Relaxed point defects in La2TiO5 (Pnma)

Each is one defect in a periodic cell, named by the atoms that it adds and removes. Nearby atoms may have rearranged, and its site needn't be the most stable one. Unless it was free, the lattice is the bulk crystal's, which may come from another functional.

Ti in place of one O atom (La24O59Ti13, charge +2, atomic moments summing to 1.7 μB), loosely relaxed in r2SCAN:
96
Lattice="-11.0384 0 0 0 0 -11.4307 0 -11.7866 0" pbc="T T T"
O -8.563 -6.867 -11.018
O -8.564 -2.955 -11.018
O -8.449 -10.805 -10.93
La -7.012 -8.734 -10.818
La -7.012 -1.088 -10.82
La -7.029 -4.911 -10.724
O -5.606 -6.85 -10.265
O -5.607 -2.972 -10.263
O -5.696 -10.803 -10.126
O -2.437 -10.804 -9.987
Ti -2.121 -8.761 -10.021
O -2.647 -6.85 -10.042
Ti -2.121 -4.911 -9.984
O -2.648 -2.972 -10.041
Ti -2.121 -1.062 -10.02
O -0.364 -8.708 -9.687
O -0.365 -1.115 -9.685
O -0.406 -4.911 -9.448
La -10.368 -10.804 -9.206
La -9.958 -6.876 -8.946
La -9.959 -2.947 -8.946
O -8.612 -4.911 -8.808
Ti -7.291 -10.808 -8.654
O -8.601 -9.116 -8.686
O -8.603 -0.708 -8.685
O -3.108 -4.911 -8.353
O -3.006 -8.789 -8.342
O -3.007 -1.033 -8.341
La -4.435 -6.873 -8.197
La -4.435 -2.95 -8.195
La -4.202 -10.804 -8.15
O -5.97 -9.071 -7.798
O -5.975 -0.744 -7.799
O -5.927 -4.912 -7.647
O -8.16 -6.847 -7.152
Ti -7.655 -4.912 -7.167
Ti -7.605 -8.692 -7.092
O -8.16 -2.976 -7.15
Ti -7.608 -1.132 -7.091
O -0.071 -10.805 -6.984
O -0.079 -6.887 -6.861
O -0.079 -2.935 -6.861
La -1.508 -4.911 -6.417
La -1.489 -8.818 -6.349
La -1.489 -1.004 -6.348
O -2.956 -10.804 -6.07
O -3.028 -6.881 -6.1
O -3.027 -2.942 -6.1
O -8.007 -8.87 -5.294
O -8.041 -4.912 -5.319
O -8.008 -0.954 -5.292
La -9.537 -10.805 -5.043
La -9.575 -6.861 -4.959
La -9.576 -2.963 -4.956
O -10.956 -4.913 -4.557
O -10.93 -8.878 -4.519
O -10.93 -0.944 -4.519
O -2.881 -8.847 -4.274
O -2.908 -4.911 -4.291
O -2.881 -0.975 -4.274
Ti -3.381 -10.804 -4.216
Ti -3.391 -6.874 -4.246
Ti -3.39 -2.948 -4.245
O -5.104 -10.804 -3.733
O -5.106 -6.892 -3.738
O -5.105 -2.93 -3.739
La -6.572 -4.911 -3.264
La -6.597 -8.859 -3.232
La -6.596 -0.964 -3.232
O -8.009 -10.804 -3.058
O -7.937 -6.878 -3.074
O -7.935 -2.945 -3.074
O -2.436 -10.804 -2.574
O -2.41 -6.88 -2.622
O -2.41 -2.941 -2.621
La -1.071 -4.91 -2.463
La -1.06 -8.846 -2.431
La -1.06 -0.975 -2.432
O -10.616 -6.872 -2.013
O -10.613 -2.95 -2.018
O -10.651 -10.805 -1.729
Ti -8.919 -6.856 -1.461
Ti -8.918 -2.967 -1.462
Ti -8.904 -10.805 -1.381
O -8.422 -8.836 -1.388
O -8.436 -4.911 -1.408
O -8.421 -0.986 -1.389
O -5.432 -8.852 -1.151
O -5.442 -4.911 -1.175
O -5.43 -0.969 -1.15
La -4.026 -10.803 -0.674
La -4.023 -6.85 -0.735
La -4.022 -2.973 -0.735
O -2.567 -8.832 -0.4
O -2.485 -4.911 -0.404
O -2.567 -0.99 -0.399

Ti in place of one O atom (La24O59Ti13, charge +4), loosely relaxed in r2SCAN:
96
Lattice="-11.0384 0 0 0 0 -11.4307 0 -11.7866 0" pbc="T T T"
O -8.449 -10.804 -11.01
O -8.536 -6.93 -10.986
O -8.536 -2.892 -10.986
La -6.935 -8.839 -10.673
La -7.036 -4.912 -10.711
La -6.934 -0.981 -10.673
O -5.472 -10.803 -10.259
O -5.615 -6.866 -10.251
O -5.615 -2.956 -10.252
O -2.217 -10.804 -10.035
Ti -2.12 -8.775 -10.031
O -2.628 -6.852 -10.03
Ti -2.11 -4.911 -9.988
O -2.628 -2.971 -10.029
Ti -2.12 -1.047 -10.031
La -10.421 -10.805 -9.777
O -0.334 -8.671 -9.821
O -0.334 -1.151 -9.821
O -0.372 -4.911 -9.502
La -10.027 -6.851 -8.982
La -10.028 -2.972 -8.982
O -8.627 -4.912 -8.773
O -8.686 -9.297 -8.558
O -8.688 -0.526 -8.559
O -2.998 -8.851 -8.357
O -2.997 -0.972 -8.356
O -3.041 -4.911 -8.336
La -4.361 -10.805 -8.16
La -4.392 -6.864 -8.202
La -4.392 -2.958 -8.202
O -5.86 -8.828 -7.784
O -5.861 -0.994 -7.786
O -5.924 -4.912 -7.641
Ti -7.56 -8.555 -7.254
Ti -7.56 -1.268 -7.255
Ti -9.032 -10.805 -7.18
Ti -7.639 -4.912 -7.157
O -8.17 -6.832 -7.11
O -8.168 -2.992 -7.112
O -10.842 -10.804 -6.995
O -0.096 -6.891 -6.878
O -0.096 -2.931 -6.877
La -1.526 -4.912 -6.401
La -1.541 -8.785 -6.342
La -1.54 -1.035 -6.341
O -2.908 -10.803 -6.058
O -2.999 -6.891 -6.084
O -2.996 -2.93 -6.084
O -8.263 -9.42 -5.787
O -8.265 -0.407 -5.787
O -8.061 -4.911 -5.323
La -9.631 -6.84 -4.969
La -9.627 -2.98 -4.971
O -11.005 -8.795 -4.458
O -10.927 -4.909 -4.539
O -11.004 -1.028 -4.457
La -9.799 -10.805 -4.412
O -2.89 -4.911 -4.296
Ti -3.329 -10.804 -4.194
O -2.917 -8.826 -4.246
Ti -3.39 -6.848 -4.224
Ti -3.39 -2.973 -4.224
O -2.917 -0.995 -4.246
O -5.107 -6.856 -3.719
O -5.107 -2.964 -3.722
O -5.023 -10.804 -3.597
La -6.484 -8.832 -3.174
La -6.615 -4.911 -3.249
La -6.486 -0.987 -3.173
O -7.851 -10.804 -3.063
O -7.966 -6.937 -3.132
O -7.965 -2.884 -3.131
O -2.317 -10.805 -2.606
O -2.42 -6.845 -2.594
O -2.419 -2.978 -2.595
La -1.114 -8.774 -2.353
La -1.043 -4.912 -2.404
La -1.113 -1.05 -2.351
O -10.519 -10.805 -1.876
O -10.585 -6.885 -1.937
O -10.585 -2.939 -1.934
Ti -8.774 -10.804 -1.413
O -8.334 -8.857 -1.381
Ti -8.873 -6.894 -1.436
O -8.404 -4.911 -1.408
Ti -8.874 -2.928 -1.436
O -8.335 -0.965 -1.38
O -5.467 -4.909 -1.156
O -5.458 -8.836 -1.136
O -5.459 -0.987 -1.135
La -4.022 -10.805 -0.74
La -4.06 -6.826 -0.704
La -4.057 -2.994 -0.704
O -2.62 -8.827 -0.4
O -2.502 -4.911 -0.396
O -2.62 -0.995 -0.399

Ti in place of one O atom (La24O59Ti13, charge +6), loosely relaxed in r2SCAN:
96
Lattice="-11.0384 0 0 0 0 -11.4307 0 -11.7866 0" pbc="T T T"
O -8.612 -11.333 -11.401
O -8.572 -2.49 -11.328
O -8.463 -6.866 -11.02
Ti -9.529 -1.01 -10.819
La -6.892 -8.779 -10.645
La -6.888 -4.981 -10.628
La -6.488 -0.993 -10.484
O -5.487 -10.737 -10.279
O -5.482 -3.035 -10.264
O -5.61 -6.89 -10.246
O -0.214 -1.002 -10.192
Ti -2.136 -1.027 -10.121
O -2.459 -10.823 -10.042
Ti -2.124 -8.843 -10.016
O -2.644 -6.889 -10.042
Ti -2.123 -4.982 -10.007
O -2.466 -2.943 -10.049
O -0.385 -8.782 -9.563
O -0.387 -4.998 -9.534
O -8.794 -0.944 -9.198
La -9.985 -6.894 -9.017
O -8.643 -8.915 -8.834
O -8.637 -4.862 -8.752
La -10.216 -10.626 -8.749
La -10.197 -3.137 -8.731
O -3.042 -8.85 -8.354
O -3.051 -4.932 -8.355
O -2.977 -1.003 -8.403
La -4.325 -10.804 -8.163
La -4.411 -6.903 -8.163
La -4.353 -2.993 -8.14
O -6.006 -0.995 -7.903
O -5.962 -8.947 -7.768
O -5.938 -4.94 -7.806
O -8.329 -10.907 -7.195
Ti -7.645 -8.941 -7.199
O -8.039 -6.952 -7.165
Ti -7.61 -5.133 -7.199
O -8.435 -2.634 -7.198
Ti -7.66 -0.944 -7.128
O -0.054 -6.892 -6.881
O -0.189 -10.827 -6.811
O -0.221 -2.962 -6.821
La -1.53 -8.795 -6.359
La -1.523 -4.978 -6.362
La -1.631 -0.999 -6.279
O -3.041 -10.797 -6.079
O -3.041 -6.887 -6.094
O -3.057 -2.976 -6.079
O -7.979 -8.938 -5.353
O -7.971 -4.835 -5.404
O -7.758 -0.934 -5.313
La -9.577 -10.829 -4.962
La -9.538 -6.897 -5.014
La -9.543 -2.92 -5.027
O -10.958 -1.002 -4.556
O -10.905 -8.84 -4.546
O -10.88 -4.912 -4.536
O -2.902 -8.824 -4.283
O -2.888 -4.94 -4.289
Ti -3.376 -10.74 -4.233
Ti -3.405 -6.874 -4.243
Ti -3.381 -3.027 -4.234
O -3.037 -0.993 -4.247
O -5.07 -10.711 -3.651
O -5.131 -6.867 -3.748
O -5.078 -3.06 -3.658
La -6.254 -0.987 -3.418
La -6.525 -8.807 -3.297
La -6.544 -4.947 -3.28
O -7.973 -6.883 -3.056
O -7.891 -10.973 -2.995
O -7.924 -2.766 -2.999
O -2.382 -10.79 -2.64
O -2.431 -6.876 -2.63
O -2.384 -2.979 -2.64
La -1.073 -8.81 -2.465
La -1.057 -4.945 -2.464
La -1.138 -0.991 -2.515
O -10.6 -10.821 -2.152
O -10.626 -2.9 -1.99
O -10.639 -6.885 -1.869
Ti -8.938 -10.513 -1.627
Ti -8.935 -3.239 -1.598
O -8.453 -8.806 -1.354
Ti -8.925 -6.881 -1.422
O -8.458 -4.951 -1.376
O -5.49 -8.811 -1.166
O -5.504 -4.95 -1.154
O -5.523 -0.997 -1.161
La -4.024 -10.737 -0.796
La -4.018 -3.039 -0.789
La -4.016 -6.881 -0.731
O -2.544 -8.841 -0.423
O -2.537 -4.929 -0.415
O -2.697 -0.991 -0.427

Ti in place of one O atom (La24O59Ti13, charge -2), loosely relaxed in r2SCAN:
96
Lattice="-11.0384 0 0 0 0 -11.4307 0 -11.7866 0" pbc="T T T"
O -8.626 -6.835 -11.04
O -8.627 -2.987 -11.042
O -8.189 -10.804 -10.932
La -6.973 -8.655 -10.818
La -7.055 -4.912 -10.764
La -6.975 -1.168 -10.813
O -5.635 -6.753 -10.297
O -5.636 -3.07 -10.296
O -2.342 -10.805 -9.977
Ti -2.207 -8.793 -9.979
O -2.734 -6.846 -10.029
Ti -2.187 -4.912 -9.952
O -2.734 -2.978 -10.029
Ti -2.208 -1.033 -9.978
O -0.481 -4.911 -9.387
O -0.469 -8.732 -9.291
O -0.469 -1.091 -9.294
La -10.346 -10.805 -9.073
O -8.649 -9.008 -8.896
La -9.967 -6.917 -8.948
La -9.967 -2.907 -8.947
O -8.648 -0.817 -8.895
Ti -7.349 -10.804 -8.82
O -8.625 -4.911 -8.832
La -4.253 -10.804 -8.267
O -3.162 -4.913 -8.324
O -3.034 -8.772 -8.215
La -4.495 -6.92 -8.216
La -4.493 -2.905 -8.214
O -3.035 -1.052 -8.217
O -6.041 -9.083 -8.019
O -6.042 -0.743 -8.018
O -5.938 -4.912 -7.64
Ti -7.699 -8.826 -7.194
O -8.132 -6.882 -7.182
Ti -7.664 -4.913 -7.198
O -8.134 -2.94 -7.181
Ti -7.7 -1.001 -7.192
O -8.263 -10.807 -7.033
O -0.141 -10.805 -6.889
O -0.056 -6.842 -6.831
O -0.057 -2.98 -6.831
La -1.46 -8.821 -6.435
La -1.497 -4.912 -6.439
La -1.462 -1.001 -6.433
O -2.958 -10.805 -6.093
O -3.022 -6.859 -6.11
O -3.023 -2.963 -6.11
O -7.953 -8.82 -5.282
O -8.032 -4.911 -5.334
O -7.951 -1.003 -5.28
La -9.493 -10.805 -5.021
La -9.514 -6.876 -4.994
La -9.517 -2.944 -4.992
O -10.937 -4.911 -4.553
O -10.89 -8.858 -4.528
O -10.891 -0.962 -4.529
Ti -3.358 -10.802 -4.277
O -2.876 -8.835 -4.302
Ti -3.372 -6.883 -4.273
O -2.885 -4.911 -4.292
Ti -3.371 -2.937 -4.272
O -2.875 -0.987 -4.301
O -5.11 -10.804 -3.878
O -5.101 -6.889 -3.811
O -5.098 -2.932 -3.806
La -6.576 -8.852 -3.273
La -6.553 -4.911 -3.27
La -6.575 -0.969 -3.272
O -7.905 -6.872 -3.095
O -7.898 -2.949 -3.093
O -7.957 -10.805 -3.025
O -2.393 -10.805 -2.624
O -2.403 -6.883 -2.635
O -2.401 -2.939 -2.634
La -1.029 -8.845 -2.465
La -1.067 -4.912 -2.494
La -1.027 -0.978 -2.464
O -10.608 -6.863 -2.026
O -10.603 -2.96 -2.044
O -10.609 -10.802 -1.642
Ti -8.905 -6.864 -1.48
Ti -8.903 -2.956 -1.481
O -8.436 -8.813 -1.396
O -8.398 -4.912 -1.448
O -8.439 -1.007 -1.395
Ti -8.829 -10.804 -1.339
O -5.39 -8.847 -1.21
O -5.396 -4.911 -1.226
O -5.391 -0.974 -1.206
La -3.993 -6.883 -0.715
La -3.995 -2.941 -0.716
La -3.883 -10.804 -0.626
O -2.397 -8.81 -0.44
O -2.455 -4.911 -0.401
O -2.398 -1.013 -0.439

Ti in place of one O atom (La24O59Ti13, charge -4), loosely relaxed in r2SCAN:
96
Lattice="-11.0384 0 0 0 0 -11.4307 0 -11.7866 0" pbc="T T T"
O -8.634 -6.837 -11.043
O -8.802 -2.998 -11.015
O -8.179 -10.821 -10.943
La -7.002 -1.228 -10.891
La -6.945 -8.655 -10.813
La -7.075 -4.861 -10.821
O -5.659 -6.725 -10.277
O -5.635 -3.092 -10.231
O -2.303 -10.801 -9.968
Ti -2.198 -8.8 -9.968
O -2.712 -6.837 -10.016
Ti -2.188 -4.894 -9.951
O -2.756 -2.971 -10.035
Ti -2.218 -1.044 -9.982
O -0.481 -4.91 -9.38
O -0.469 -8.729 -9.21
O -0.49 -1.091 -9.223
La -10.345 -10.811 -9.05
O -8.635 -9.017 -8.931
La -9.954 -6.918 -8.946
La -9.97 -2.912 -8.927
O -8.639 -0.838 -8.905
Ti -7.361 -10.833 -8.847
O -8.609 -4.917 -8.823
La -4.259 -10.797 -8.297
O -3.174 -4.903 -8.323
O -3.038 -8.766 -8.187
La -4.497 -6.918 -8.232
La -4.506 -2.894 -8.196
O -3.053 -1.046 -8.205
O -6.053 -9.111 -8.059
O -6.038 -0.729 -7.925
O -5.918 -4.918 -7.546
Ti -7.704 -8.84 -7.208
O -8.135 -6.9 -7.188
Ti -7.663 -4.916 -7.179
O -8.129 -2.941 -7.168
Ti -7.715 -1.008 -7.175
O -8.307 -10.807 -7.074
O -0.154 -10.8 -6.884
O -0.055 -6.832 -6.838
O -0.103 -2.993 -6.819
La -1.467 -1.003 -6.451
La -1.454 -8.813 -6.447
La -1.512 -4.913 -6.441
O -2.957 -10.804 -6.094
O -3.02 -6.849 -6.106
O -3.054 -2.963 -6.096
O -7.926 -8.836 -5.293
O -8.065 -4.933 -5.341
O -7.966 -0.972 -5.283
La -9.488 -10.803 -5.021
La -9.513 -6.88 -4.991
La -9.575 -2.952 -4.925
O -10.969 -4.964 -4.573
O -10.911 -0.912 -4.552
O -10.885 -8.857 -4.54
Ti -3.354 -10.817 -4.277
O -2.882 -8.83 -4.299
Ti -3.368 -6.869 -4.265
O -2.873 -4.896 -4.282
O -2.864 -0.996 -4.3
Ti -3.363 -2.926 -4.245
O -5.106 -10.818 -3.906
O -5.099 -6.873 -3.838
O -5.071 -2.924 -3.694
La -6.55 -8.855 -3.275
O -7.972 -2.964 -3.258
La -6.574 -4.864 -3.204
La -6.614 -1.023 -3.196
O -7.89 -6.881 -3.114
O -7.944 -10.793 -3.036
O -2.38 -10.808 -2.631
O -2.394 -6.877 -2.632
O -2.402 -2.933 -2.606
La -1.022 -8.845 -2.475
La -1.035 -4.89 -2.484
La -0.981 -0.996 -2.458
O -10.576 -2.958 -2.286
O -10.589 -6.873 -2.067
O -10.604 -10.783 -1.682
Ti -8.883 -6.885 -1.492
O -8.41 -4.931 -1.47
Ti -8.841 -2.971 -1.476
O -8.397 -8.809 -1.392
O -8.497 -0.986 -1.423
Ti -8.815 -10.807 -1.35
O -5.367 -8.846 -1.224
O -5.296 -5.017 -1.217
O -5.341 -0.78 -1.185
La -3.967 -6.897 -0.696
La -4.077 -2.932 -0.746
La -3.859 -10.804 -0.617
O -2.316 -8.8 -0.427
O -2.433 -4.891 -0.394
O -2.365 -1.024 -0.437

Ti in place of one O atom (La24O59Ti13, charge +3, atomic moments summing to 1 μB), relaxed in r2SCAN:
96
Lattice="-11.0384 0 0 0 0 -11.4307 0 -11.7866 0" pbc="T T T"
O -8.563 -6.879 -11.009
O -8.569 -2.941 -11.009
O -8.486 -10.808 -10.916
La -7.007 -8.745 -10.823
La -7.007 -1.079 -10.828
La -7.031 -4.909 -10.73
O -5.613 -6.856 -10.263
O -5.612 -2.964 -10.258
O -5.681 -10.805 -10.125
O -2.352 -10.804 -9.975
Ti -2.112 -8.739 -10.031
O -2.646 -6.843 -10.048
Ti -2.115 -4.911 -9.99
O -2.646 -2.979 -10.047
Ti -2.113 -1.081 -10.029
O -0.348 -8.676 -9.723
O -0.349 -1.144 -9.715
O -0.394 -4.91 -9.454
La -10.451 -10.802 -9.231
La -9.969 -6.865 -8.95
La -9.972 -2.959 -8.95
O -8.613 -4.911 -8.795
Ti -7.255 -10.811 -8.638
O -8.627 -9.24 -8.563
O -8.639 -0.576 -8.544
O -2.993 -8.782 -8.353
O -3.1 -4.91 -8.359
O -2.998 -1.04 -8.352
La -4.162 -10.803 -8.17
La -4.427 -6.871 -8.201
La -4.427 -2.954 -8.2
O -5.979 -9.116 -7.814
O -5.994 -0.689 -7.81
O -5.902 -4.917 -7.656
O -8.088 -6.86 -7.183
Ti -7.625 -4.918 -7.176
O -8.076 -2.967 -7.186
Ti -7.593 -8.665 -7.074
Ti -7.602 -1.168 -7.07
O -0.061 -10.802 -6.968
O -0.056 -6.883 -6.861
O -0.053 -2.94 -6.858
La -1.516 -4.912 -6.416
La -1.496 -1.004 -6.35
La -1.496 -8.817 -6.347
O -2.952 -10.804 -6.073
O -3.021 -6.88 -6.103
O -3.018 -2.942 -6.104
O -8.03 -8.935 -5.324
O -8.051 -4.912 -5.346
O -8.037 -0.892 -5.323
La -9.626 -10.804 -4.942
La -9.588 -6.854 -4.943
La -9.593 -2.973 -4.935
O -10.953 -4.914 -4.556
O -10.946 -8.855 -4.51
O -10.949 -0.967 -4.512
O -2.886 -8.844 -4.273
O -2.908 -4.911 -4.296
O -2.885 -0.977 -4.274
Ti -3.381 -10.804 -4.217
Ti -3.396 -6.871 -4.248
Ti -3.396 -2.951 -4.249
O -5.114 -2.93 -3.751
O -5.102 -10.805 -3.731
O -5.113 -6.891 -3.745
La -6.574 -4.911 -3.262
La -6.586 -8.862 -3.225
La -6.586 -0.961 -3.226
O -7.99 -10.805 -3.054
O -7.942 -6.884 -3.082
O -7.939 -2.939 -3.083
O -2.439 -10.805 -2.571
O -2.422 -6.874 -2.619
O -2.424 -2.947 -2.618
La -1.077 -4.91 -2.457
La -1.078 -8.835 -2.42
La -1.08 -0.987 -2.421
O -10.611 -6.871 -2.019
O -10.606 -2.951 -2.035
O -10.625 -10.805 -1.842
Ti -8.918 -6.858 -1.459
Ti -8.917 -2.966 -1.462
Ti -8.898 -10.804 -1.391
O -8.417 -8.84 -1.386
O -8.436 -4.91 -1.405
O -8.414 -0.983 -1.389
O -5.449 -4.91 -1.175
O -5.443 -8.857 -1.147
O -5.442 -0.966 -1.148
La -4.03 -10.804 -0.681
La -4.036 -6.843 -0.739
La -4.034 -2.979 -0.737
O -2.584 -8.833 -0.397
O -2.493 -4.91 -0.405
O -2.583 -0.989 -0.396

Ti in place of one O atom (La24O59Ti13, charge +1, atomic moments summing to 0.8 μB), relaxed in r2SCAN:
96
Lattice="-11.0384 0 0 0 0 -11.4307 0 -11.7866 0" pbc="T T T"
O -8.559 -6.864 -11.017
O -8.558 -2.959 -11.019
O -8.452 -10.806 -10.929
La -7.006 -8.756 -10.778
La -7.006 -1.069 -10.783
La -7.029 -4.912 -10.727
O -5.596 -6.845 -10.265
O -5.597 -2.979 -10.266
O -5.668 -10.803 -10.163
O -2.454 -10.805 -9.995
Ti -2.117 -8.764 -10.021
O -2.644 -6.852 -10.044
Ti -2.118 -4.91 -9.983
O -2.648 -2.97 -10.044
Ti -2.118 -1.058 -10.021
O -0.364 -8.717 -9.681
O -0.365 -1.106 -9.68
O -0.41 -4.909 -9.445
La -10.333 -10.805 -9.188
La -9.938 -6.884 -8.937
La -9.934 -2.935 -8.936
O -8.602 -4.911 -8.836
O -8.592 -9.066 -8.731
O -8.595 -0.755 -8.732
Ti -7.314 -10.812 -8.602
O -3.106 -4.911 -8.353
O -2.999 -8.789 -8.341
O -2.999 -1.034 -8.34
La -4.213 -10.805 -8.175
La -4.44 -6.873 -8.198
La -4.442 -2.949 -8.2
O -5.954 -0.761 -7.85
O -5.953 -9.059 -7.841
O -5.932 -4.912 -7.654
Ti -7.668 -4.91 -7.171
Ti -7.592 -8.708 -7.1
O -8.201 -6.825 -7.14
O -8.194 -2.999 -7.141
Ti -7.591 -1.11 -7.098
O -0.083 -10.803 -6.976
O -0.102 -6.888 -6.857
O -0.099 -2.933 -6.856
La -1.506 -4.911 -6.422
La -1.491 -8.82 -6.347
La -1.49 -1.002 -6.347
O -2.969 -10.804 -6.071
O -3.038 -6.88 -6.099
O -3.038 -2.941 -6.1
O -8.003 -8.871 -5.285
O -8.037 -4.912 -5.304
O -8.004 -0.95 -5.284
La -9.518 -10.803 -5.056
La -9.562 -6.864 -4.976
La -9.562 -2.959 -4.974
O -10.955 -4.912 -4.556
O -10.931 -8.878 -4.516
O -10.93 -0.944 -4.517
O -2.886 -8.845 -4.274
O -2.908 -4.911 -4.292
O -2.887 -0.977 -4.275
Ti -3.385 -10.804 -4.219
Ti -3.393 -6.872 -4.245
Ti -3.393 -2.949 -4.246
O -5.108 -10.804 -3.737
O -5.108 -6.889 -3.74
O -5.108 -2.932 -3.74
La -6.588 -4.912 -3.26
La -6.608 -8.857 -3.224
La -6.608 -0.965 -3.223
O -8.013 -10.804 -3.05
O -7.943 -6.882 -3.072
O -7.94 -2.942 -3.073
O -2.431 -10.805 -2.583
O -2.409 -6.88 -2.623
O -2.409 -2.943 -2.623
La -1.064 -4.911 -2.463
La -1.056 -8.846 -2.432
La -1.056 -0.978 -2.434
O -10.624 -6.874 -1.979
O -10.622 -2.95 -1.985
O -10.663 -10.805 -1.699
Ti -8.917 -2.958 -1.451
Ti -8.909 -10.805 -1.369
O -8.429 -8.838 -1.382
Ti -8.918 -6.867 -1.449
O -8.428 -4.912 -1.411
O -8.428 -0.986 -1.384
O -5.425 -8.848 -1.157
O -5.434 -4.912 -1.18
O -5.425 -0.975 -1.157
La -4.039 -10.804 -0.671
La -4.024 -6.853 -0.734
La -4.024 -2.969 -0.734
O -2.56 -8.833 -0.403
O -2.48 -4.91 -0.407
O -2.559 -0.99 -0.404

Ti in place of one O atom (La24O59Ti13, charge +5, atomic moments summing to 0.9 μB), loosely relaxed in r2SCAN:
96
Lattice="-11.0384 0 0 0 0 -11.4307 0 -11.7866 0" pbc="T T T"
O -8.477 -10.805 -10.996
O -8.543 -6.934 -10.986
O -8.543 -2.889 -10.986
La -6.933 -8.841 -10.69
La -7.04 -4.911 -10.712
La -6.933 -0.981 -10.69
O -5.462 -10.804 -10.252
O -5.623 -6.87 -10.248
O -5.623 -2.951 -10.247
O -2.111 -10.804 -10.046
Ti -2.116 -8.762 -10.038
O -2.62 -6.849 -10.028
Ti -2.11 -4.911 -9.993
O -2.62 -2.973 -10.028
Ti -2.115 -1.06 -10.038
La -10.503 -10.805 -9.852
O -0.32 -8.656 -9.843
O -0.32 -1.166 -9.842
O -0.366 -4.911 -9.516
La -10.042 -6.836 -8.987
La -10.042 -2.985 -8.986
O -8.623 -4.911 -8.752
O -8.658 -9.312 -8.518
O -8.658 -0.512 -8.518
O -3.001 -8.863 -8.372
O -3 -0.96 -8.371
O -3.036 -4.911 -8.338
La -4.359 -10.805 -8.152
La -4.388 -6.862 -8.209
La -4.387 -2.961 -8.209
O -5.863 -8.826 -7.744
O -5.864 -0.997 -7.744
O -5.913 -4.912 -7.626
Ti -9.051 -10.805 -7.187
Ti -7.553 -8.531 -7.239
Ti -7.553 -1.292 -7.239
O -8.149 -6.832 -7.099
Ti -7.625 -4.911 -7.147
O -8.149 -2.99 -7.099
O -10.826 -10.804 -7.037
O -0.088 -6.891 -6.873
O -0.088 -2.93 -6.873
La -1.529 -4.91 -6.391
La -1.553 -8.78 -6.342
La -1.552 -1.041 -6.342
O -2.902 -10.804 -6.062
O -2.999 -6.891 -6.087
O -2.997 -2.93 -6.087
O -8.256 -9.442 -5.821
O -8.258 -0.383 -5.82
O -8.077 -4.911 -5.323
La -9.649 -6.833 -4.941
La -9.651 -2.99 -4.94
O -11.006 -8.81 -4.463
O -10.937 -4.912 -4.526
O -11.005 -1.012 -4.462
La -9.842 -10.804 -4.381
O -2.897 -4.911 -4.298
Ti -3.322 -10.804 -4.193
O -2.914 -8.824 -4.246
Ti -3.393 -6.845 -4.223
Ti -3.392 -2.977 -4.223
O -2.914 -0.997 -4.247
O -5.107 -6.858 -3.712
O -5.107 -2.963 -3.713
O -5.012 -10.803 -3.58
La -6.611 -4.912 -3.252
La -6.483 -8.837 -3.175
La -6.481 -0.983 -3.174
O -7.873 -10.804 -3.089
O -7.963 -6.941 -3.133
O -7.962 -2.881 -3.133
O -2.306 -10.804 -2.609
O -2.423 -6.841 -2.592
O -2.423 -2.98 -2.592
La -1.046 -4.911 -2.389
La -1.126 -8.767 -2.347
La -1.126 -1.055 -2.348
O -10.577 -6.889 -1.963
O -10.576 -2.933 -1.964
O -10.51 -10.805 -1.864
Ti -8.762 -10.804 -1.41
O -8.317 -8.864 -1.38
Ti -8.872 -6.892 -1.44
O -8.41 -4.911 -1.411
Ti -8.871 -2.93 -1.439
O -8.317 -0.958 -1.381
O -5.477 -4.91 -1.154
O -5.462 -8.837 -1.139
O -5.463 -0.985 -1.138
La -4.032 -10.804 -0.757
La -4.069 -6.826 -0.706
La -4.068 -2.996 -0.706
O -2.633 -8.83 -0.394
O -2.515 -4.911 -0.394
O -2.632 -0.992 -0.394
